Relaxed point defects in TiMnGe (Pnma)

Each is one defect in a periodic cell, named by the atoms that it adds and removes. Nearby atoms may have rearranged, and its site needn't be the most stable one. Unless it was free, the lattice is the bulk crystal's, which may come from another functional.

One Ti vacancy (Ge16Mn16Ti15, net moment 0.4 μB), relaxed in r2SCAN:
47
Lattice="-6.3106 -7.5088 0 6.3106 -7.5088 0 6.3106 0 7.6575" pbc="T T T"
Mn 0.96 -10.283 0.44
Mn 0.955 -6.594 0.428
Mn 0.953 -14.06 0.495
Mn 0.948 -2.794 0.504
Ge -1.495 -10.323 0.998
Ge 4.786 -10.299 0.998
Ge 4.789 -6.556 0.99
Ge -1.496 -6.55 0.994
Ti 2.975 -12.194 1.372
Ti -3.311 -8.429 1.388
Ti 2.948 -8.419 1.356
Ti 2.965 -4.675 1.371
Ti -0.161 -12.217 2.448
Ti 6.081 -8.445 2.423
Ti -0.186 -8.429 2.473
Ti -0.157 -4.648 2.45
Ge 1.632 -10.316 2.823
Ge 1.632 -6.546 2.824
Ge 7.98 -6.656 2.912
Ge 1.663 -2.675 2.929
Mn 4.085 -10.312 3.371
Mn 4.079 -6.553 3.352
Mn -2.2 -6.546 3.35
Mn 4.115 -2.825 3.363
Mn 2.293 -12.195 4.284
Mn 2.285 -8.435 4.286
Mn 2.285 -4.647 4.273
Ge 4.748 -12.192 4.824
Ge 4.76 -8.412 4.813
Ge 4.76 -4.713 4.821
Ge 4.659 -0.923 4.805
Ti 6.544 -10.352 5.202
Ti 0.251 -6.582 5.189
Mn 6.603 -6.565 5.183
Ti 6.56 -2.771 5.192
Ti 3.423 -10.301 6.29
Ti 3.433 -6.559 6.286
Ti 9.732 -6.535 6.275
Ti 3.427 -2.828 6.287
Ge 7.956 -8.449 6.532
Ge 1.592 -8.43 6.675
Ge 1.587 -4.694 6.651
Ge 7.9 -4.653 6.662
Mn 5.446 -12.195 7.189
Mn 5.479 -8.44 7.188
Mn 5.442 -4.658 7.197
Mn 5.425 -0.925 7.163

One Mn vacancy (Ge16Mn15Ti16, net moment 4.1 μB), relaxed in r2SCAN:
47
Lattice="-6.3106 -7.5088 0 6.3106 -7.5088 0 6.3106 0 7.6575" pbc="T T T"
Mn 0.907 -10.354 0.447
Mn 0.907 -2.786 0.447
Mn 0.899 -6.57 0.458
Ge -1.551 -10.326 0.992
Ge 4.759 -10.323 0.992
Ge -1.566 -6.57 0.987
Ge 4.841 -6.57 0.983
Ti 2.954 -12.169 1.361
Ti -3.356 -8.48 1.361
Ti 2.94 -8.424 1.358
Ti 2.94 -4.717 1.358
Ti -0.236 -12.175 2.459
Ti 6.075 -8.474 2.459
Ti -0.226 -8.442 2.457
Ti -0.226 -4.698 2.457
Ge 1.554 -14.079 2.664
Ge 1.609 -10.316 2.821
Ge 1.607 -6.57 2.837
Ge 1.609 -2.825 2.821
Mn 4.077 -6.57 3.34
Mn 4.058 -10.316 3.358
Mn -2.296 -6.57 3.354
Mn 4.058 -2.825 3.358
Mn 2.217 -12.243 4.261
Mn 2.229 -8.454 4.317
Mn 8.528 -8.406 4.261
Mn 2.229 -4.687 4.317
Ge 4.677 -12.197 4.816
Ge 4.702 -8.447 4.821
Ge 4.702 -4.693 4.821
Ge 4.677 -0.944 4.816
Ti 6.532 -10.34 5.199
Ti 0.19 -6.57 5.193
Ti 6.546 -6.57 5.177
Ti 6.532 -2.801 5.199
Ti 3.339 -10.29 6.278
Ti 3.403 -6.57 6.267
Ti 9.683 -6.57 6.303
Ti 3.339 -2.85 6.278
Ge 7.864 -8.455 6.652
Ge 1.516 -8.317 6.749
Ge 1.516 -4.823 6.749
Ge 7.864 -4.685 6.652
Mn 5.383 -12.197 7.178
Mn 5.413 -8.454 7.189
Mn 5.413 -4.686 7.189
Mn 5.383 -0.944 7.178

One Ge vacancy (Ge15Mn16Ti16, net moment 0.6 μB), relaxed in r2SCAN:
47
Lattice="-6.3106 -7.5088 0 6.3106 -7.5088 0 6.3106 0 7.6575" pbc="T T T"
Mn 0.923 -14.079 0.47
Mn 0.933 -10.325 0.48
Mn 0.937 -6.57 0.499
Mn 0.933 -2.816 0.48
Ge -1.517 -10.226 0.987
Ge 4.784 -6.57 1.004
Ge -1.517 -2.914 0.987
Ti 2.932 -12.228 1.38
Ti 2.98 -8.463 1.381
Ti -3.379 -8.421 1.38
Ti 2.98 -4.677 1.381
Ti -0.21 -12.203 2.48
Ti -0.15 -8.51 2.528
Ti 6.101 -8.447 2.48
Ti -0.15 -4.63 2.528
Ge 1.649 -14.079 2.833
Ge 1.649 -10.346 2.846
Ge 1.621 -6.57 2.843
Ge 1.649 -2.794 2.846
Mn -2.12 -6.57 3.196
Mn 4.101 -10.311 3.386
Mn 4.097 -6.57 3.383
Mn 4.101 -2.829 3.386
Mn 2.256 -12.217 4.323
Mn 2.274 -8.453 4.304
Mn 8.566 -8.432 4.323
Mn 2.274 -4.688 4.304
Ge 4.703 -12.218 4.841
Ge 4.703 -0.922 4.841
Ge 4.727 -8.444 4.898
Ge 4.727 -4.696 4.898
Ti 6.542 -10.332 5.206
Ti 0.22 -6.57 5.194
Ti 6.552 -6.57 5.212
Ti 6.542 -2.808 5.206
Ti 3.379 -10.328 6.313
Ti 3.332 -6.57 6.267
Ti 9.702 -6.57 6.32
Ti 3.379 -2.812 6.313
Ge 7.848 -12.199 6.666
Ge 1.538 -8.45 6.666
Ge 7.853 -8.446 6.687
Ge 7.853 -4.694 6.687
Mn 5.403 -12.164 7.22
Mn 5.403 -0.976 7.22
Mn 5.34 -8.074 7.377
Mn 5.34 -5.066 7.377
